Relaxed structures: Cu3Sn with Co on 6 of 30 Cu sites and Pb on 2 of 10 Sn sites

The cell and atoms relaxed within their starting symmetry. The learned potential PET-MAD chose the sites of any additives.

The crystal (Co6Cu24Pb2Sn8), relaxed in r2SCAN:
{"group": "Amm2", "cell": {"a": 4.272, "b": 5.419, "c": 48.736}, "sites": [["Co", "4d", 0, 0.2454, 0.4132], ["Co", "4e", 0.5, 0.2425, 0.2856], ["Co", "4e", 0.5, 0.2448, 0.8824], ["Cu", "2a", 0, 0, 0.5762], ["Cu", "2a", 0, 0, 0.6736], ["Cu", "2a", 0, 0, 0.7735], ["Cu", "2a", 0, 0, 0.8695], ["Cu", "2a", 0, 0, 0.964], ["Cu", "2b", 0.5, 0, 0.0219], ["Cu", "2b", 0.5, 0, 0.1321], ["Cu", "2b", 0.5, 0, 0.233], ["Cu", "2b", 0.5, 0, 0.3313], ["Cu", "2b", 0.5, 0, 0.4269], ["Cu", "4d", 0, 0.2352, 0.0092], ["Cu", "4d", 0, 0.2396, 0.3165], ["Cu", "4d", 0, 0.2421, 0.1188], ["Cu", "4d", 0, 0.2459, 0.2178], ["Cu", "4e", 0.5, 0.2416, 0.9788], ["Cu", "4e", 0.5, 0.2428, 0.5887], ["Cu", "4e", 0.5, 0.2475, 0.688], ["Pb", "2a", 0, 0, 0.0632], ["Pb", "2b", 0.5, 0, 0.5352], ["Sn", "2a", 0, 0, 0.1684], ["Sn", "2a", 0, 0, 0.2673], ["Sn", "2a", 0, 0, 0.366], ["Sn", "2a", 0, 0, 0.4614], ["Sn", "2b", 0.5, 0, 0.6381], ["Sn", "2b", 0.5, 0, 0.738], ["Sn", "2b", 0.5, 0, 0.8335], ["Sn", "2b", 0.5, 0, 0.9289]]}
